Relaxed surfaces of NiSnCu2O4 (C2/m)

Miller indices refer to the conventional cell with roughly a = 11.6 Å, b = 3.2 Å, c = 5.3 Å, beta = 98.1°. A slab's termination, or an adsorbate's site, needn't be the most stable one. Unless it was free, the lattice is the bulk crystal's, which may come from another functional.

A (111) slab (16 Cu, 8 Ni, 32 O and 8 Sn atoms), relaxed in r2SCAN:
64
Lattice="8.6373 0 0 0.2454 8.6641 0 0 0 23.1528" pbc="T T F"
O 2.587 1.805 7.221
O 4.806 4.079 7.209
O 7.028 6.137 7.221
O 0.61 8.411 7.209
Cu 3.857 0.614 7.765
Ni 0.7 1.623 7.791
Cu 5.975 2.788 7.779
Sn 2.927 3.696 7.758
Cu 8.299 4.946 7.765
Ni 5.142 5.955 7.791
Cu 1.779 7.12 7.779
Sn 7.368 8.028 7.758
O 7.239 1.488 8.199
O 0.909 3.658 8.154
O 3.043 5.82 8.199
O 5.35 7.991 8.154
O 0.882 1.445 9.781
O 3.16 3.562 9.808
O 5.323 5.777 9.781
O 7.601 7.894 9.808
Cu 2.106 0.192 10.31
Sn 7.547 1.259 10.265
Ni 1.143 3.421 10.28
Cu 6.548 4.524 10.31
Sn 3.351 5.591 10.265
Ni 5.584 7.753 10.28
Cu 4.385 2.3 10.365
Cu 0.189 6.632 10.365
O 5.614 1.046 10.844
O 7.779 3.252 10.835
O 1.418 5.378 10.844
O 3.583 7.584 10.835
O 7.927 0.925 12.318
O 1.454 3.131 12.309
O 3.731 5.257 12.318
O 5.895 7.463 12.309
Cu 2.683 1.877 12.788
Cu 4.962 3.984 12.843
Cu 7.124 6.209 12.788
Cu 0.766 8.316 12.843
Ni 5.925 0.756 12.873
Sn 8.159 2.917 12.888
Ni 1.729 5.088 12.873
Sn 3.963 7.249 12.888
O 3.908 0.615 13.345
O 8.35 4.947 13.345
O 6.186 2.732 13.371
O 1.99 7.064 13.371
O 6.16 0.518 14.999
O 8.466 2.688 14.954
O 1.964 4.85 14.999
O 4.27 7.02 14.954
Sn 4.141 0.48 15.395
Cu 1.093 1.389 15.374
Ni 6.368 2.554 15.362
Cu 3.211 3.562 15.388
Sn 8.583 4.812 15.395
Cu 5.535 5.721 15.374
Ni 2.172 6.886 15.362
Cu 7.652 7.895 15.388
O 2.262 0.097 15.944
O 4.481 2.372 15.932
O 6.704 4.429 15.944
O 0.285 6.704 15.932

A (10-1) slab (20 Cu, 10 Ni, 40 O and 10 Sn atoms), relaxed in r2SCAN:
80
Lattice="3.1501 0 0 0 24.0678 0 0 0 25.6328" pbc="T T F"
O 1.575 7.345 7.174
O 1.575 19.379 7.174
O 1.575 1.227 7.323
O 1.575 13.261 7.323
Sn 0 6.15 7.749
Sn 0 18.184 7.749
Ni 0 0.196 7.778
Cu 1.575 2.941 7.792
Cu 1.575 9.089 7.815
Ni 0 12.23 7.778
Cu 1.575 14.975 7.792
Cu 1.575 21.123 7.815
O 1.575 4.78 8.097
O 1.575 16.814 8.097
O 1.575 10.866 8.253
O 1.575 22.9 8.253
O 0 6.457 9.739
O 0 18.491 9.739
O 0 0.497 9.8
O 0 12.531 9.8
Cu 0 2.28 10.273
Ni 1.575 5.225 10.26
Cu 0 8.204 10.285
Sn 1.575 11.25 10.26
Cu 0 14.314 10.273
Ni 1.575 17.259 10.26
Cu 0 20.237 10.285
Sn 1.575 23.284 10.26
O 0 4.023 10.821
O 0 9.973 10.787
O 0 16.057 10.821
O 0 22.007 10.787
O 1.575 5.725 12.296
O 1.575 11.686 12.254
O 1.575 17.759 12.296
O 1.575 23.72 12.254
Cu 1.575 1.397 12.792
Sn 0 4.446 12.816
Cu 1.575 7.495 12.841
Ni 0 10.463 12.816
Cu 1.575 13.43 12.792
Sn 0 16.48 12.816
Cu 1.575 19.529 12.841
Ni 0 22.497 12.816
O 1.575 3.167 13.337
O 1.575 15.201 13.337
O 1.575 9.24 13.379
O 1.575 21.273 13.379
O 0 4.869 14.812
O 0 10.952 14.846
O 0 16.902 14.812
O 0 22.986 14.846
Cu 0 0.688 15.348
Cu 0 12.722 15.348
Ni 1.575 3.667 15.373
Cu 0 6.611 15.36
Sn 1.575 9.676 15.373
Ni 1.575 15.701 15.373
Cu 0 18.645 15.36
Sn 1.575 21.71 15.373
O 0 8.395 15.832
O 0 20.429 15.832
O 0 2.434 15.894
O 0 14.468 15.894
O 1.575 10.06 17.38
O 1.575 22.093 17.38
O 1.575 4.111 17.536
O 1.575 16.145 17.536
Cu 1.575 5.95 17.84
Cu 1.575 11.836 17.818
Cu 1.575 17.984 17.84
Cu 1.575 23.87 17.818
Sn 0 2.742 17.884
Ni 0 8.696 17.855
Sn 0 14.776 17.884
Ni 0 20.729 17.855
O 1.575 7.664 18.309
O 1.575 19.698 18.309
O 1.575 1.546 18.458
O 1.575 13.58 18.458

A (20-1) slab (16 Cu, 8 Ni, 32 O and 8 Sn atoms), relaxed in r2SCAN:
64
Lattice="3.1501 0 0 0 14.5327 0 0 0 31.276" pbc="T T F"
O 0 0.407 7.193
O 0 3.043 7.214
Sn 1.575 1.693 7.426
Cu 0 4.512 8.334
Cu 1.575 11.197 8.925
O 0 8.677 9.164
O 0 6.039 9.339
Ni 1.575 7.497 9.344
Ni 0 14.4 9.295
O 1.575 1.232 9.381
O 1.575 13.038 9.406
Cu 0 9.991 10.357
Cu 1.575 2.717 10.453
Sn 0 5.682 11.343
O 1.575 4.298 11.406
O 1.575 7.061 11.361
O 0 14.215 11.39
O 0 11.448 11.536
Sn 1.575 12.845 11.452
Cu 0 1.209 12.459
Cu 1.575 8.463 12.562
O 0 5.391 13.369
Ni 1.575 4.049 13.471
O 1.575 12.58 13.472
O 0 2.683 13.555
Ni 0 11.234 13.592
O 1.575 9.89 13.697
Cu 0 6.806 14.526
Cu 1.575 14.056 14.538
O 1.575 3.78 15.547
O 1.575 1.016 15.616
Sn 0 2.398 15.57
O 0 8.216 15.73
Sn 1.575 9.598 15.709
O 0 10.979 15.663
Cu 0 12.472 16.743
Cu 1.575 5.191 16.751
O 0 2.105 17.582
Ni 1.575 0.761 17.688
O 1.575 9.314 17.723
Ni 0 7.948 17.807
O 0 13.947 17.81
O 1.575 6.606 17.908
Cu 0 3.533 18.716
Cu 1.575 10.787 18.822
O 1.575 0.546 19.745
Sn 0 13.681 19.83
O 0 4.936 19.915
Sn 1.575 6.315 19.933
O 0 7.698 19.872
O 1.575 12.312 19.893
Cu 0 9.278 20.829
Cu 1.575 2.005 20.922
Ni 0 4.5 21.933
O 1.575 5.957 21.937
O 0 10.761 21.903
O 0 13.488 21.877
Ni 1.575 12.126 21.988
O 1.575 3.321 22.112
Cu 0 0.798 22.354
Cu 1.575 7.483 22.945
Sn 0 10.298 23.858
O 1.575 8.948 24.068
O 1.575 11.584 24.092

A (311) slab (20 Cu, 10 Ni, 40 O and 10 Sn atoms), relaxed in r2SCAN:
80
Lattice="8.6373 0 0 -2.0524 10.5171 0 0 0 24.9001" pbc="T T F"
Cu 1.893 4.595 8.004
Cu 5.186 9.853 8.004
O 7.271 4.753 8.08
O 1.927 10.011 8.08
O 5.597 2.063 8.159
O 3.405 3.521 8.179
O 0.252 7.322 8.159
O 6.697 8.779 8.179
O 1.717 0.84 8.253
Ni 3.691 1.475 8.316
Sn 5.384 4.06 8.301
O 5.01 6.099 8.253
Ni 6.984 6.734 8.316
Sn 0.039 9.319 8.301
Cu -0.171 4.018 9.212
Cu 3.121 9.276 9.212
Cu 6.789 1.318 9.299
Cu 1.444 6.576 9.299
Sn 1.381 1.121 10.242
Sn 4.673 6.379 10.242
O 3.35 1.722 10.304
Ni 3.059 3.742 10.332
O 5.042 4.304 10.348
O 6.643 6.98 10.304
Ni 6.351 9.001 10.332
O -0.303 9.562 10.348
O 8.055 0.557 10.389
O 1.015 3.187 10.361
O 2.71 5.816 10.389
O 4.307 8.446 10.361
Cu 4.554 0.952 11.448
Cu -0.791 6.21 11.448
Cu 6.252 3.542 11.502
Cu 0.908 8.8 11.502
O 1.19 1.29 12.35
O 4.483 6.549 12.35
O 2.77 3.938 12.352
O 6.063 9.196 12.352
Ni 7.817 0.717 12.45
O 7.52 2.754 12.549
Sn 0.826 3.346 12.45
Ni 2.473 5.975 12.45
O 2.175 8.013 12.549
Sn 4.119 8.605 12.45
O 5.807 0.143 12.55
O 0.463 5.402 12.55
Cu 4.038 3.15 13.398
Cu -1.307 8.409 13.398
Cu 2.443 0.482 13.452
Cu 5.736 5.74 13.452
O 7.58 0.876 14.512
O 0.638 3.505 14.539
O 2.235 6.135 14.512
O 3.93 8.764 14.539
O 5.248 2.389 14.552
Ni 7.231 2.95 14.568
O 6.94 4.971 14.597
O -0.097 7.647 14.552
Ni 1.886 8.209 14.568
O 1.595 10.229 14.597
Sn 5.617 0.313 14.658
Sn 0.272 5.571 14.658
Cu 0.208 0.116 15.601
Cu 3.501 5.374 15.601
Cu 1.824 2.674 15.688
Cu 5.117 7.933 15.688
O 5.28 0.593 16.647
Sn 4.906 2.632 16.599
Ni 6.599 5.217 16.584
O -0.064 5.852 16.647
Sn -0.439 7.891 16.599
Ni 1.254 10.475 16.584
O 6.885 3.171 16.722
O 4.693 4.629 16.741
O 1.54 8.43 16.722
O -0.652 9.887 16.741
O 3.019 1.939 16.82
O 6.311 7.198 16.82
Cu -0.24 2.097 16.897
Cu 3.052 7.356 16.897

A (11-2) slab (24 Cu, 12 Ni, 48 O and 12 Sn atoms, net moment 3.9 μB), relaxed in r2SCAN:
96
Lattice="8.6676 0 0 -3.6792 10.9821 0 0 0 26.4875" pbc="T T F"
Sn 4.712 3.571 7.013
O 2.749 3.885 7.614
O 4.854 9.448 7.664
O 0.141 1.405 7.906
Cu 1.456 2.635 7.913
O 2.487 6.849 7.906
Cu 3.679 8.217 8.035
Ni 6.995 1.731 8.348
Ni 0.66 7.203 8.405
O 5.063 2.13 8.493
O 4.999 4.939 8.697
O -1.136 7.513 8.779
Cu 3.776 0.85 8.855
Cu 6.278 6.266 8.856
O -1.102 10.5 8.943
Sn -3.109 10.702 8.981
Sn 2.969 5.275 9.088
O 7.138 0.204 9.625
O 0.96 5.649 9.674
Cu -0.259 4.299 9.833
Cu 2.289 9.786 9.756
O 7.184 2.967 9.891
O 1.055 8.458 9.907
Ni -0.976 8.917 10.127
Ni 5.207 3.393 10.174
Cu 2.032 2.436 10.633
O 3.228 3.834 10.552
Cu 4.515 7.956 10.596
O -2.946 9.32 10.559
O 0.804 1.06 10.787
O 3.302 6.558 10.781
Sn 7.502 1.435 11.236
Sn 1.305 6.955 11.27
O 5.449 1.855 11.614
Cu 4.22 0.477 11.704
Cu -1.943 5.961 11.713
O -0.713 7.339 11.666
O 5.501 4.607 11.82
O -0.66 10.09 11.849
Ni 3.515 5.05 12.186
Ni -2.658 10.54 12.178
Cu 0.319 4.131 12.727
O 1.535 5.488 12.652
O 4.021 10.978 12.652
O -0.901 2.755 12.846
Cu 2.813 9.628 12.761
O 1.598 8.249 12.88
Sn 5.75 3.141 13.229
Sn -0.436 8.645 13.258
O 3.716 3.536 13.608
O -2.453 9.031 13.641
Cu 2.501 2.157 13.726
O 1.293 0.808 13.835
O 3.779 6.297 13.836
Cu 4.995 7.654 13.76
Ni 7.972 1.246 14.31
Ni 1.799 6.736 14.302
O 5.974 1.695 14.639
O -0.187 7.178 14.668
Cu 4.774 0.326 14.783
O 6.027 4.446 14.821
Cu -1.411 5.824 14.775
O -0.135 9.93 14.874
Sn 4.009 4.83 15.217
Sn -2.188 10.35 15.251
O 2.012 5.227 15.707
O 4.51 10.725 15.7
O -0.408 2.466 15.929
Cu 0.799 3.83 15.891
O 2.086 7.952 15.936
Cu 3.282 9.349 15.855
Ni 0.107 8.393 16.313
Ni 6.29 2.868 16.361
O 4.259 3.327 16.58
O -1.87 8.818 16.597
Cu 3.025 1.999 16.731
Cu 5.573 7.487 16.654
O 4.354 6.137 16.813
O 1.855 0.599 16.862
Sn 2.345 6.511 17.399
Sn -0.245 1.083 17.506
O 6.416 1.285 17.545
Cu -0.964 5.519 17.631
Cu 1.538 10.935 17.633
O 6.45 4.272 17.709
O 0.315 6.846 17.791
O 0.251 9.656 17.994
Ni 4.654 4.582 18.083
Ni -1.681 10.054 18.14
Cu 1.635 3.569 18.452
O 2.827 4.937 18.581
Cu 3.858 9.151 18.574
O 5.173 10.38 18.581
O 0.46 2.337 18.823
O 2.565 7.901 18.873
Sn 0.602 8.215 19.475
